Relaxed point defects in Cd3Te2Br2 (P42/nmc)

Each is one defect in a periodic cell, named by the atoms that it adds and removes. Nearby atoms may have rearranged, and its site needn't be the most stable one. Unless it was free, the lattice is the bulk crystal's, which may come from another functional.

One Br vacancy (Br19Cd30Te20, charge +1), relaxed in r2SCAN+rVV10:
69
Lattice="9.272 -4.636 0 4.636 9.272 0 0 0 21.2187" pbc="T T T"
Cd 4.639 0.002 0.069
Cd 9.352 0.092 0.072
Cd 13.832 4.542 0.076
Cd 4.595 4.643 0.15
Cd 9.316 4.635 0.154
Te 9.277 -2.319 1.566
Te 4.639 -2.28 1.763
Te 4.645 2.285 1.76
Te 9.446 2.339 1.819
Te 4.468 6.934 1.824
Cd 7.02 -2.147 3.191
Cd 2.266 2.149 3.191
Cd 7.033 2.329 3.222
Cd 6.884 6.943 3.223
Cd 11.589 2.317 3.765
Br 6.958 4.635 4.561
Br 2.023 -0.03 4.722
Br 7.248 0.03 4.727
Br 11.005 -0.368 4.771
Br 12.176 5.004 4.773
Br 9.595 2.68 5.909
Br 4.322 6.589 5.906
Br 4.64 -2.228 5.965
Br 4.636 2.228 5.964
Cd 9.305 0.257 7.01
Cd 4.593 9.009 7.012
Cd 4.632 0 7.451
Cd 4.579 4.393 7.483
Cd 9.325 4.879 7.483
Te 2.17 0.002 8.783
Te 7.094 -0.007 8.785
Te 11.448 -0.037 8.878
Te 6.953 4.632 8.915
Te 11.727 4.671 8.88
Cd 7.072 -2.279 10.51
Cd 2.205 2.276 10.506
Cd 7.01 2.27 10.503
Cd 11.588 2.316 10.478
Cd 6.902 6.997 10.5
Te 4.661 -2.288 12.003
Te 4.612 2.281 12.003
Te 9.298 2.327 12.126
Te 4.611 6.938 12.12
Te 9.276 -2.321 12.231
Cd 4.635 -0.004 13.659
Cd 4.637 4.57 13.658
Cd 9.271 4.696 13.66
Cd 9.287 0.043 13.783
Cd 4.621 9.22 13.778
Br 2.349 -0.009 15.033
Br 6.923 0.004 15.033
Br 6.954 4.636 14.993
Br 2.359 4.642 15.063
Br 11.551 4.629 15.062
Br 9.272 -2.318 16.757
Br 4.639 2.32 16.791
Br 9.236 2.291 16.752
Br 9.271 6.949 16.791
Br 4.673 6.982 16.756
Cd 11.589 2.319 18.028
Cd 6.965 -2.282 18.117
Cd 2.307 2.277 18.115
Cd 6.943 2.355 18.138
Cd 6.967 6.916 18.14
Te 2.289 -0.033 19.736
Te 6.986 0.032 19.734
Te 2.359 4.645 19.653
Te 11.552 4.626 19.656
Te 6.957 4.634 19.805

One Br vacancy (Br19Cd30Te20, charge -1), relaxed in r2SCAN+rVV10:
69
Lattice="9.272 -4.636 0 4.636 9.272 0 0 0 21.2187" pbc="T T T"
Cd 4.641 0.017 0.079
Cd 9.342 0.144 0.123
Cd 13.838 4.506 0.132
Cd 9.292 4.585 0.193
Cd 4.62 4.684 0.211
Te 9.284 -2.308 1.53
Te 4.739 2.293 1.748
Te 9.203 6.984 1.717
Te 9.493 2.345 1.882
Te 4.418 6.94 1.889
Cd 6.97 -2.154 3.107
Cd 2.321 2.19 3.119
Cd 6.846 6.999 3.287
Cd 7.106 2.306 3.352
Cd 11.59 2.326 4.063
Br 2.058 0.047 4.644
Br 6.88 4.663 4.572
Br 11.981 5.009 4.646
Br 11.204 -0.355 4.682
Br 7.223 -0.043 4.664
Br 4.56 -2.216 6.019
Br 4.71 2.214 6.045
Br 9.498 2.445 5.977
Br 4.353 6.89 6.047
Cd 9.182 -3.74 6.989
Cd 9.369 -1.045 7.003
Cd 4.567 4.558 7.348
Cd 9.34 4.73 7.339
Cd 4.642 -0.011 7.596
Te 2.153 -0.017 8.818
Te 7.138 -0.015 8.803
Te 11.467 -0.039 8.826
Te 6.955 4.628 8.849
Te 11.693 4.654 8.842
Cd 6.96 -2.302 10.444
Cd 2.312 2.289 10.436
Cd 6.983 2.272 10.418
Cd 11.578 2.304 10.384
Cd 6.932 6.972 10.44
Te 9.275 -2.329 12.118
Te 4.65 2.297 12.059
Te 9.286 2.318 12.084
Te 4.61 6.931 12.077
Te 9.264 6.953 12.077
Cd 4.639 4.611 13.648
Cd 4.638 -0.004 13.658
Cd 9.281 0.001 13.67
Cd 9.273 4.635 13.657
Cd 4.631 9.244 13.668
Br 2.323 -0.009 15.033
Br 6.952 0.005 15.036
Br 2.332 4.648 15.045
Br 6.953 4.631 15.036
Br 11.583 4.617 15.049
Br 4.653 -2.308 16.809
Br 9.275 -2.318 16.79
Br 4.619 2.305 16.809
Br 9.249 2.307 16.788
Br 4.671 6.967 16.79
Cd 11.596 2.325 18.073
Cd 6.935 2.361 18.137
Cd 6.98 6.927 18.149
Cd 6.974 -2.289 18.151
Cd 2.299 2.304 18.157
Te 2.282 -0.025 19.743
Te 6.994 0.041 19.735
Te 11.55 4.628 19.692
Te 2.366 4.658 19.698
Te 6.952 4.64 19.797

One Br vacancy (Br19Cd30Te20, atomic moments summing to 0.5 μB), relaxed in r2SCAN+rVV10:
69
Lattice="9.272 -4.636 0 4.636 9.272 0 0 0 21.2187" pbc="T T T"
Cd 4.642 0.009 0.077
Cd 9.353 0.149 0.123
Cd 13.83 4.502 0.13
Cd 9.295 4.592 0.202
Cd 4.615 4.686 0.214
Te 9.283 -2.309 1.528
Te 4.567 -2.282 1.747
Te 4.727 2.289 1.757
Te 9.498 2.346 1.91
Te 4.414 6.941 1.916
Cd 6.98 -2.141 3.1
Cd 2.312 2.169 3.109
Cd 7.088 2.303 3.331
Cd 6.844 6.991 3.307
Cd 11.59 2.328 4.055
Br 6.911 4.65 4.601
Br 7.261 -0.052 4.701
Br 2.01 0.061 4.691
Br 12.061 5.079 4.743
Br 11.121 -0.426 4.758
Br 4.544 -2.208 5.969
Br 4.719 2.206 5.989
Br 9.556 2.448 6.004
Br 4.326 6.863 6.052
Cd 9.205 -3.935 7.001
Cd 9.34 -0.814 7.011
Cd 4.589 4.518 7.321
Cd 9.325 4.76 7.306
Cd 4.639 -0.007 7.509
Te 7.119 -0.055 8.783
Te 11.488 -0.081 8.824
Te 2.162 0.033 8.787
Te 6.96 4.629 8.827
Te 11.68 4.702 8.831
Cd 7.027 2.28 10.404
Cd 11.583 2.309 10.35
Cd 6.888 6.972 10.411
Cd 6.958 -2.301 10.504
Cd 2.307 2.29 10.498
Te 4.683 2.273 12.028
Te 4.593 6.929 12.05
Te 9.224 6.973 12.041
Te 9.271 -2.334 12.141
Te 9.311 2.318 12.057
Cd 4.649 4.595 13.623
Cd 9.263 4.649 13.633
Cd 4.638 -0.007 13.675
Cd 9.29 0.012 13.685
Cd 4.622 9.225 13.688
Br 2.319 -0.014 15.017
Br 6.956 0.01 15.017
Br 2.351 4.642 15.015
Br 6.953 4.63 15.003
Br 11.563 4.625 15.02
Br 4.652 -2.304 16.815
Br 9.274 -2.316 16.791
Br 4.621 2.3 16.815
Br 9.247 2.307 16.786
Br 4.669 6.969 16.787
Cd 11.594 2.326 18.076
Cd 6.936 2.364 18.148
Cd 6.976 -2.283 18.161
Cd 2.299 2.298 18.164
Cd 6.976 6.926 18.156
Te 11.546 4.628 19.699
Te 2.37 4.659 19.701
Te 2.279 -0.029 19.756
Te 7 0.046 19.751
Te 6.953 4.642 19.815
